Relaxed structures from a DFT study of atomic H adsorbed on Mo(110) precovered with 2.3 (Cp) per nm²

They can include metastable forms and reference structures, such as a clean host or a free molecule. Learned potentials proposed many of the starting structures, and made any amorphous part.

A slab (C20H21Mo100), relaxed in rev-vdW-DF2 with the first 50 atoms held:
141
Lattice="13.6343 0 0 -4.5448 12.8545 0 0 0 22.5" pbc="T T F"
Mo 0 0 6
Mo 2.727 0 6
Mo 5.454 0 6
Mo 8.181 0 6
Mo 10.907 0 6
Mo -0.909 2.571 6
Mo 1.818 2.571 6
Mo 4.545 2.571 6
Mo 7.272 2.571 6
Mo 9.998 2.571 6
Mo -1.818 5.142 6
Mo 0.909 5.142 6
Mo 3.636 5.142 6
Mo 6.363 5.142 6
Mo 9.089 5.142 6
Mo -2.727 7.713 6
Mo 0 7.713 6
Mo 2.727 7.713 6
Mo 5.454 7.713 6
Mo 8.181 7.713 6
Mo -3.636 10.284 6
Mo -0.909 10.284 6
Mo 1.818 10.284 6
Mo 4.545 10.284 6
Mo 7.272 10.284 6
Mo 0.909 1.286 8.226
Mo 3.636 1.286 8.226
Mo 6.363 1.286 8.226
Mo 9.089 1.286 8.226
Mo 11.816 1.286 8.226
Mo 0 3.856 8.226
Mo 2.727 3.856 8.226
Mo 5.454 3.856 8.226
Mo 8.181 3.856 8.226
Mo 10.907 3.856 8.226
Mo -0.909 6.427 8.226
Mo 1.818 6.427 8.226
Mo 4.545 6.427 8.226
Mo 7.272 6.427 8.226
Mo 9.999 6.427 8.226
Mo -1.818 8.998 8.226
Mo 0.909 8.998 8.226
Mo 3.636 8.998 8.226
Mo 6.363 8.998 8.226
Mo 9.089 8.998 8.226
Mo -2.727 11.569 8.226
Mo 0 11.569 8.226
Mo 2.727 11.569 8.226
Mo 5.454 11.569 8.226
Mo 8.181 11.569 8.226
Mo 2.744 0.009 10.442
Mo 10.913 0.007 10.427
Mo 4.532 2.598 10.437
Mo 7.262 2.559 10.444
Mo 0.893 5.124 10.438
Mo 9.096 5.157 10.446
Mo -2.694 7.71 10.442
Mo 2.721 7.702 10.408
Mo -0.921 10.302 10.449
Mo 4.531 10.266 10.447
Mo 9.991 10.27 10.447
Mo 5.47 0.006 10.466
Mo 1.812 2.572 10.46
Mo 9.982 2.58 10.472
Mo 12.714 2.557 10.45
Mo 6.387 5.128 10.453
Mo 11.813 5.139 10.464
Mo 3.627 5.16 10.461
Mo 0.025 7.712 10.46
Mo 5.47 7.697 10.462
Mo 8.18 7.731 10.471
Mo 1.798 10.292 10.463
Mo 7.25 10.297 10.473
Mo -4.531 12.841 10.471
Mo 3.657 12.838 10.477
Mo 9.089 1.27 12.543
Mo 11.818 1.283 12.549
Mo 5.415 3.851 12.546
Mo 4.601 6.412 12.537
Mo 0.875 9.04 12.539
Mo 8.171 11.568 12.546
Mo 3.615 1.271 12.617
Mo 6.372 1.279 12.551
Mo 0.023 3.864 12.633
Mo -1.796 8.952 12.558
Mo 3.661 9.024 12.576
Mo 9.068 9.025 12.564
Mo 0.938 1.259 12.671
Mo 8.153 3.818 12.688
Mo 2.698 3.888 12.67
Mo 10.868 3.873 12.674
Mo -0.843 6.371 12.663
Mo 7.301 6.422 12.707
Mo 9.989 6.402 12.663
Mo 1.862 6.47 12.669
Mo 6.335 8.983 12.715
Mo -2.744 11.546 12.687
Mo 2.724 11.525 12.714
Mo -0.015 11.596 12.705
Mo 5.476 11.599 12.717
H 10.414 8.14 13.675
C 3.765 0.089 14.644
C 1.152 4.186 14.643
C -0.075 5.062 14.642
C 4.721 9.224 14.634
C 3.489 10.095 14.635
C 1.378 0.093 14.746
C 2.557 0.987 14.658
C 9.606 3.856 14.745
C 2.316 5.107 14.724
C 10.041 5.272 14.68
C 8.779 6.093 14.662
C 0.414 6.461 14.727
C -1.293 11.555 14.742
C 7.652 5.135 14.75
C 5.879 10.145 14.759
C 3.969 11.493 14.763
C 8.173 3.8 14.926
C 1.848 6.462 14.908
C -2.727 11.584 14.926
C 5.402 11.496 14.953
H 0.412 0.422 15.144
H 10.243 3.056 15.138
H 3.286 4.799 15.128
H -0.195 7.278 15.125
H -0.698 10.731 15.148
H 4.631 0.386 15.244
H 6.673 5.41 15.151
H 4.706 8.308 15.234
H 2.628 9.774 15.232
H 6.839 9.83 15.183
H 3.351 12.292 15.186
H 2.598 1.879 15.289
H 1.132 3.304 15.291
H -0.908 4.754 15.28
H 10.854 5.608 15.331
H 8.753 7.008 15.26
H 7.633 2.977 15.389
H 2.413 7.255 15.395
H -3.31 10.792 15.392
H 5.959 12.284 15.457

A slab (C20H21Mo100), relaxed in rev-vdW-DF2 with the first 50 atoms held:
141
Lattice="13.6343 0 0 -4.5448 12.8545 0 0 0 22.5" pbc="T T F"
Mo 0 0 6
Mo 2.727 0 6
Mo 5.454 0 6
Mo 8.181 0 6
Mo 10.907 0 6
Mo -0.909 2.571 6
Mo 1.818 2.571 6
Mo 4.545 2.571 6
Mo 7.272 2.571 6
Mo 9.998 2.571 6
Mo -1.818 5.142 6
Mo 0.909 5.142 6
Mo 3.636 5.142 6
Mo 6.363 5.142 6
Mo 9.089 5.142 6
Mo -2.727 7.713 6
Mo 0 7.713 6
Mo 2.727 7.713 6
Mo 5.454 7.713 6
Mo 8.181 7.713 6
Mo -3.636 10.284 6
Mo -0.909 10.284 6
Mo 1.818 10.284 6
Mo 4.545 10.284 6
Mo 7.272 10.284 6
Mo 0.909 1.286 8.226
Mo 3.636 1.286 8.226
Mo 6.363 1.286 8.226
Mo 9.089 1.286 8.226
Mo 11.816 1.286 8.226
Mo 0 3.856 8.226
Mo 2.727 3.856 8.226
Mo 5.454 3.856 8.226
Mo 8.181 3.856 8.226
Mo 10.907 3.856 8.226
Mo -0.909 6.427 8.226
Mo 1.818 6.427 8.226
Mo 4.545 6.427 8.226
Mo 7.272 6.427 8.226
Mo 9.999 6.427 8.226
Mo -1.818 8.998 8.226
Mo 0.909 8.998 8.226
Mo 3.636 8.998 8.226
Mo 6.363 8.998 8.226
Mo 9.089 8.998 8.226
Mo -2.727 11.569 8.226
Mo 0 11.569 8.226
Mo 2.727 11.569 8.226
Mo 5.454 11.569 8.226
Mo 8.181 11.569 8.226
Mo 0.019 0.015 10.437
Mo 8.175 0.02 10.426
Mo 10.009 2.547 10.437
Mo 1.814 2.595 10.441
Mo 7.279 2.587 10.446
Mo 3.634 5.13 10.434
Mo 11.802 5.13 10.446
Mo 0.014 7.72 10.44
Mo 5.463 7.725 10.445
Mo -0.928 10.28 10.447
Mo 7.281 10.286 10.406
Mo 2.744 0.011 10.461
Mo -0.909 2.57 10.459
Mo 4.545 2.568 10.467
Mo 9.077 5.136 10.466
Mo 0.895 5.157 10.479
Mo 6.342 5.15 10.476
Mo -2.705 7.693 10.458
Mo 2.735 7.699 10.479
Mo 8.202 7.7 10.461
Mo 1.816 10.277 10.491
Mo 4.527 10.297 10.468
Mo 9.983 10.288 10.455
Mo 0.937 12.849 10.452
Mo 6.375 12.834 10.463
Mo 9.138 1.248 12.542
Mo 1.827 6.428 12.549
Mo 9.126 8.949 12.537
Mo -1.854 9.005 12.533
Mo 5.416 11.568 12.546
Mo 0.89 1.266 12.62
Mo 3.654 1.299 12.595
Mo 2.73 3.84 12.565
Mo 5.433 3.829 12.579
Mo 8.149 3.786 12.579
Mo 10.921 3.862 12.619
Mo 0.932 9.023 12.602
Mo 6.355 8.963 12.582
Mo 6.341 1.216 12.669
Mo 11.86 1.244 12.67
Mo -0.04 3.881 12.675
Mo 4.527 6.382 12.72
Mo 9.994 6.363 12.707
Mo -0.881 6.472 12.697
Mo 7.276 6.467 12.707
Mo 3.716 8.97 12.707
Mo -0.069 11.534 12.655
Mo 8.156 11.515 12.672
Mo -2.771 11.589 12.686
Mo 2.794 11.598 12.773
H 6.701 2.97 13.75
C 1.032 0.07 14.645
C 5.05 0.203 14.599
C -0.187 0.957 14.65
C 10.777 5.031 14.644
C 6.508 7.895 14.636
C 5.271 8.759 14.645
C 12.275 0.047 14.729
C 6.56 0.05 14.671
C 11.999 4.147 14.651
C 1.01 10.758 14.678
C -4.014 11.53 14.737
C -0.466 5.056 14.752
C 11.274 6.425 14.753
C 6.037 6.491 14.753
C 4.12 7.832 14.772
C -0.078 11.72 14.81
C -0.928 6.411 14.939
C 2.308 11.455 14.858
C 8.183 11.543 14.913
C 4.604 6.481 14.955
H 0.887 9.72 15.036
H 11.306 0.365 15.127
H 4.572 1.058 15.101
H 0.498 4.737 15.161
H 9.919 4.721 15.248
H 6.658 5.691 15.167
H 10.668 7.238 15.162
H 3.162 8.139 15.205
H 7.368 8.217 15.234
H 5.284 9.679 15.24
H -3.418 10.711 15.151
H 1.884 0.374 15.262
H 7.157 0.76 15.254
H -0.159 1.841 15.293
H 11.968 3.254 15.282
H -0.358 7.2 15.427
H 7.612 10.758 15.406
H -0.975 11.545 15.405
H 4.056 5.686 15.456
H 3.029 11.117 15.607

A slab (C20H21Mo100), relaxed in rev-vdW-DF2 with the first 50 atoms held:
141
Lattice="13.6343 0 0 -4.5448 12.8545 0 0 0 22.5" pbc="T T F"
Mo 0 0 6
Mo 2.727 0 6
Mo 5.454 0 6
Mo 8.181 0 6
Mo 10.907 0 6
Mo -0.909 2.571 6
Mo 1.818 2.571 6
Mo 4.545 2.571 6
Mo 7.272 2.571 6
Mo 9.998 2.571 6
Mo -1.818 5.142 6
Mo 0.909 5.142 6
Mo 3.636 5.142 6
Mo 6.363 5.142 6
Mo 9.089 5.142 6
Mo -2.727 7.713 6
Mo 0 7.713 6
Mo 2.727 7.713 6
Mo 5.454 7.713 6
Mo 8.181 7.713 6
Mo -3.636 10.284 6
Mo -0.909 10.284 6
Mo 1.818 10.284 6
Mo 4.545 10.284 6
Mo 7.272 10.284 6
Mo 0.909 1.286 8.226
Mo 3.636 1.286 8.226
Mo 6.363 1.286 8.226
Mo 9.089 1.286 8.226
Mo 11.816 1.286 8.226
Mo 0 3.856 8.226
Mo 2.727 3.856 8.226
Mo 5.454 3.856 8.226
Mo 8.181 3.856 8.226
Mo 10.907 3.856 8.226
Mo -0.909 6.427 8.226
Mo 1.818 6.427 8.226
Mo 4.545 6.427 8.226
Mo 7.272 6.427 8.226
Mo 9.999 6.427 8.226
Mo -1.818 8.998 8.226
Mo 0.909 8.998 8.226
Mo 3.636 8.998 8.226
Mo 6.363 8.998 8.226
Mo 9.089 8.998 8.226
Mo -2.727 11.569 8.226
Mo 0 11.569 8.226
Mo 2.727 11.569 8.226
Mo 5.454 11.569 8.226
Mo 8.181 11.569 8.226
Mo 0.004 0.007 10.409
Mo 5.421 0.003 10.438
Mo 1.833 2.587 10.438
Mo 7.264 2.55 10.444
Mo -1.804 5.113 10.441
Mo 9.098 5.149 10.44
Mo -0.014 7.698 10.445
Mo 5.45 7.707 10.425
Mo 1.822 10.296 10.443
Mo 7.279 10.306 10.445
Mo 10.892 0.02 10.462
Mo -0.899 2.554 10.463
Mo 4.543 2.576 10.46
Mo 9.977 2.588 10.454
Mo 0.919 5.139 10.46
Mo 6.385 5.134 10.474
Mo 3.649 5.156 10.45
Mo 2.714 7.728 10.471
Mo 8.16 7.731 10.478
Mo 10.896 7.705 10.47
Mo -3.621 10.273 10.469
Mo -0.886 10.267 10.455
Mo 4.563 10.273 10.473
Mo 3.634 12.839 10.464
Mo -1.839 12.851 10.46
Mo 11.761 1.309 12.532
Mo 10.947 3.866 12.549
Mo 4.549 6.425 12.549
Mo 7.265 6.445 12.541
Mo 3.649 9.003 12.534
Mo -2.7 11.52 12.531
Mo -0.012 11.6 12.545
Mo 2.73 11.564 12.546
Mo 6.365 1.313 12.623
Mo 2.719 3.83 12.635
Mo -0.86 6.428 12.629
Mo 10.002 6.425 12.562
Mo 8.159 11.54 12.589
Mo 0.875 1.236 12.661
Mo 3.593 1.304 12.67
Mo 9.045 1.285 12.711
Mo 0.047 3.824 12.675
Mo 5.499 3.832 12.677
Mo 8.218 3.891 12.693
Mo 1.797 6.456 12.675
Mo -1.779 8.946 12.735
Mo 0.925 9.039 12.705
Mo 6.336 8.975 12.715
Mo 9.06 9.045 12.727
Mo 5.488 11.594 12.707
H 10.316 8.144 13.776
C 7.522 1.577 14.645
C 2.801 2.626 14.636
C 1.572 3.5 14.638
C 7.083 11.349 14.64
C 2.311 1.226 14.719
C 6.285 2.439 14.654
C 8.675 2.506 14.743
C 0.408 2.58 14.724
C 6.759 3.842 14.743
C 0.29 6.714 14.653
C -0.942 7.574 14.666
C 1.442 7.647 14.736
C 8.287 10.441 14.658
C 5.897 10.463 14.749
C -0.477 8.978 14.775
C 7.765 9.059 14.792
C 0.878 1.225 14.902
C 8.193 3.857 14.929
C 0.959 8.995 14.94
C 6.331 9.099 14.954
H 2.921 0.41 15.119
H -0.561 2.888 15.127
H 6.14 4.651 15.146
H 2.42 7.345 15.126
H 9.643 2.202 15.152
H 8.348 8.25 15.235
H -1.094 9.776 15.197
H 4.939 10.807 15.155
H 7.116 12.266 15.238
H 7.513 0.668 15.254
H 5.457 2.118 15.292
H 3.627 2.934 15.283
H 1.595 4.379 15.29
H 0.279 5.823 15.287
H -1.793 7.245 15.268
H 9.15 10.742 15.262
H 0.312 0.428 15.381
H 8.75 4.656 15.414
H 5.744 8.329 15.45
H 1.52 9.79 15.427

A slab (C20H21Mo100), relaxed in rev-vdW-DF2 with the first 50 atoms held:
141
Lattice="13.6343 0 0 -4.5448 12.8545 0 0 0 22.5" pbc="T T F"
Mo 0 0 6
Mo 2.727 0 6
Mo 5.454 0 6
Mo 8.181 0 6
Mo 10.907 0 6
Mo -0.909 2.571 6
Mo 1.818 2.571 6
Mo 4.545 2.571 6
Mo 7.272 2.571 6
Mo 9.998 2.571 6
Mo -1.818 5.142 6
Mo 0.909 5.142 6
Mo 3.636 5.142 6
Mo 6.363 5.142 6
Mo 9.089 5.142 6
Mo -2.727 7.713 6
Mo 0 7.713 6
Mo 2.727 7.713 6
Mo 5.454 7.713 6
Mo 8.181 7.713 6
Mo -3.636 10.284 6
Mo -0.909 10.284 6
Mo 1.818 10.284 6
Mo 4.545 10.284 6
Mo 7.272 10.284 6
Mo 0.909 1.286 8.226
Mo 3.636 1.286 8.226
Mo 6.363 1.286 8.226
Mo 9.089 1.286 8.226
Mo 11.816 1.286 8.226
Mo 0 3.856 8.226
Mo 2.727 3.856 8.226
Mo 5.454 3.856 8.226
Mo 8.181 3.856 8.226
Mo 10.907 3.856 8.226
Mo -0.909 6.427 8.226
Mo 1.818 6.427 8.226
Mo 4.545 6.427 8.226
Mo 7.272 6.427 8.226
Mo 9.999 6.427 8.226
Mo -1.818 8.998 8.226
Mo 0.909 8.998 8.226
Mo 3.636 8.998 8.226
Mo 6.363 8.998 8.226
Mo 9.089 8.998 8.226
Mo -2.727 11.569 8.226
Mo 0 11.569 8.226
Mo 2.727 11.569 8.226
Mo 5.454 11.569 8.226
Mo 8.181 11.569 8.226
Mo 7.254 2.56 10.443
Mo 12.723 2.557 10.431
Mo 0.918 5.159 10.442
Mo 9.097 5.152 10.445
Mo 2.735 7.724 10.406
Mo 8.15 7.714 10.434
Mo -0.929 10.296 10.448
Mo 4.558 10.306 10.438
Mo 9.995 10.264 10.442
Mo 0.917 12.83 10.435
Mo 2.732 0.015 10.46
Mo 8.186 0.003 10.46
Mo 10.919 0.017 10.452
Mo 1.801 2.586 10.487
Mo 4.533 2.568 10.463
Mo 9.986 2.584 10.476
Mo -1.797 5.13 10.474
Mo 3.657 5.137 10.46
Mo 6.382 5.126 10.454
Mo -0.015 7.728 10.458
Mo 5.435 7.719 10.461
Mo 10.907 7.695 10.463
Mo 1.828 10.266 10.46
Mo 7.269 10.287 10.461
Mo -4.534 12.835 10.468
Mo 10.927 3.856 12.543
Mo 4.587 6.389 12.533
Mo 9.999 6.414 12.549
Mo 7.26 6.457 12.546
Mo 0.85 9.014 12.532
Mo 0.026 11.56 12.544
Mo 3.611 1.249 12.602
Mo 0.914 1.332 12.576
Mo 6.371 1.297 12.614
Mo 11.841 1.288 12.56
Mo 1.797 6.414 12.574
Mo 9.077 9.012 12.613
Mo 5.434 11.551 12.623
Mo 9.056 1.319 12.672
Mo -0.018 3.848 12.72
Mo 5.46 3.818 12.703
Mo 2.743 3.943 12.699
Mo 8.197 3.89 12.699
Mo -0.872 6.446 12.714
Mo -1.854 8.97 12.701
Mo 3.604 8.956 12.665
Mo 6.322 9.03 12.673
Mo -2.71 11.543 12.683
Mo 2.76 11.539 12.67
Mo 8.228 11.566 12.666
H 2.273 1.371 13.921
C 6.223 2.466 14.643
C 1.965 5.398 14.644
C 0.722 6.245 14.637
C 5.531 10.377 14.639
C 4.302 11.248 14.639
C 7.442 1.582 14.653
C 5.046 8.976 14.726
C 10.23 9.204 14.655
C 9.005 10.07 14.666
C 3.141 10.326 14.721
C 9.487 11.471 14.743
C 8.612 2.488 14.751
C 6.722 3.858 14.753
C 1.512 3.997 14.775
C -0.422 5.307 14.765
C -2.247 10.121 14.758
C 8.153 3.844 14.943
C 3.611 8.971 14.904
C -2.717 11.473 14.928
C 0.083 3.964 14.961
H 5.656 8.163 15.132
H 2.17 10.633 15.125
H 8.876 12.293 15.133
H 5.358 2.157 15.237
H 9.58 2.168 15.151
H 2.148 3.202 15.173
H 6.114 4.674 15.157
H -1.385 5.605 15.193
H 2.828 5.736 15.229
H 0.721 7.172 15.221
H 10.219 8.274 15.231
H -1.276 9.81 15.154
H 7.409 0.688 15.282
H 8.166 9.756 15.292
H 6.362 10.691 15.279
H 4.321 12.134 15.281
H 8.726 4.636 15.42
H 3.048 8.179 15.394
H -2.146 12.287 15.368
H -0.461 3.161 15.454

A slab (C20H20Mo100), relaxed in rev-vdW-DF2 with the first 50 atoms held:
140
Lattice="13.6343 0 0 -4.5448 12.8545 0 0 0 22.5" pbc="T T F"
Mo 0 0 6
Mo 2.727 0 6
Mo 5.454 0 6
Mo 8.181 0 6
Mo 10.907 0 6
Mo -0.909 2.571 6
Mo 1.818 2.571 6
Mo 4.545 2.571 6
Mo 7.272 2.571 6
Mo 9.998 2.571 6
Mo -1.818 5.142 6
Mo 0.909 5.142 6
Mo 3.636 5.142 6
Mo 6.363 5.142 6
Mo 9.089 5.142 6
Mo -2.727 7.713 6
Mo 0 7.713 6
Mo 2.727 7.713 6
Mo 5.454 7.713 6
Mo 8.181 7.713 6
Mo -3.636 10.284 6
Mo -0.909 10.284 6
Mo 1.818 10.284 6
Mo 4.545 10.284 6
Mo 7.272 10.284 6
Mo 0.909 1.286 8.226
Mo 3.636 1.286 8.226
Mo 6.363 1.286 8.226
Mo 9.089 1.286 8.226
Mo 11.816 1.286 8.226
Mo 0 3.856 8.226
Mo 2.727 3.856 8.226
Mo 5.454 3.856 8.226
Mo 8.181 3.856 8.226
Mo 10.907 3.856 8.226
Mo -0.909 6.427 8.226
Mo 1.818 6.427 8.226
Mo 4.545 6.427 8.226
Mo 7.272 6.427 8.226
Mo 9.999 6.427 8.226
Mo -1.818 8.998 8.226
Mo 0.909 8.998 8.226
Mo 3.636 8.998 8.226
Mo 6.363 8.998 8.226
Mo 9.089 8.998 8.226
Mo -2.727 11.569 8.226
Mo 0 11.569 8.226
Mo 2.727 11.569 8.226
Mo 5.454 11.569 8.226
Mo 8.181 11.569 8.226
Mo 0.019 0.015 10.437
Mo 8.176 0.023 10.425
Mo 10.007 2.546 10.439
Mo 1.817 2.595 10.443
Mo 7.275 2.587 10.442
Mo 3.637 5.13 10.437
Mo 11.8 5.131 10.447
Mo 0.013 7.719 10.441
Mo 5.465 7.727 10.448
Mo -0.93 10.279 10.447
Mo 7.279 10.287 10.407
Mo 2.743 0.01 10.463
Mo -0.908 2.571 10.459
Mo 4.55 2.566 10.467
Mo 9.074 5.136 10.466
Mo 0.894 5.156 10.48
Mo 6.346 5.15 10.475
Mo -2.705 7.694 10.458
Mo 2.737 7.698 10.48
Mo 8.201 7.702 10.463
Mo 1.814 10.276 10.493
Mo 4.527 10.3 10.466
Mo 9.982 10.288 10.455
Mo 6.374 12.836 10.465
Mo 0.934 12.852 10.453
Mo 9.117 1.274 12.546
Mo 1.828 6.432 12.548
Mo -1.852 9.005 12.531
Mo 9.123 8.953 12.538
Mo 5.409 11.577 12.545
Mo 6.338 1.222 12.642
Mo 0.891 1.269 12.621
Mo 3.659 1.292 12.598
Mo 2.737 3.844 12.563
Mo 5.466 3.816 12.572
Mo 8.135 3.819 12.559
Mo 10.924 3.865 12.62
Mo 0.934 9.021 12.605
Mo 6.355 8.963 12.582
Mo 11.852 1.247 12.666
Mo -0.035 3.882 12.672
Mo 4.531 6.381 12.72
Mo 9.996 6.368 12.714
Mo -0.882 6.471 12.699
Mo 7.277 6.455 12.718
Mo 3.713 8.974 12.705
Mo -0.079 11.528 12.671
Mo 8.154 11.518 12.671
Mo -2.774 11.592 12.686
Mo 2.793 11.6 12.763
C 6.536 0.049 14.643
C 1.032 0.071 14.646
C 5.022 0.189 14.57
C -0.185 0.958 14.649
C 10.779 5.029 14.645
C 6.499 7.907 14.641
C 5.259 8.767 14.643
C 12.276 0.051 14.73
C 12.001 4.146 14.653
C 0.993 10.752 14.707
C -4.016 11.532 14.737
C -0.464 5.054 14.754
C 11.276 6.423 14.752
C 6.03 6.503 14.763
C 4.11 7.837 14.771
C -0.098 11.709 14.827
C -0.925 6.41 14.94
C 2.289 11.459 14.852
C 8.182 11.546 14.912
H 4.538 1.056 15.049
C 4.598 6.488 14.958
H 11.306 0.37 15.126
H 0.878 9.719 15.077
H 7.128 0.773 15.215
H 0.5 4.735 15.162
H 6.654 5.707 15.182
H 10.67 7.235 15.165
H 3.151 8.143 15.2
H 7.357 8.233 15.239
H 5.267 9.689 15.234
H -3.42 10.712 15.15
H 1.883 0.375 15.263
H -0.157 1.844 15.291
H 11.971 3.251 15.28
H 9.922 4.718 15.25
H -0.356 7.197 15.43
H 7.609 10.761 15.403
H -0.997 11.544 15.421
H 4.05 5.693 15.46
H 3.024 11.136 15.595
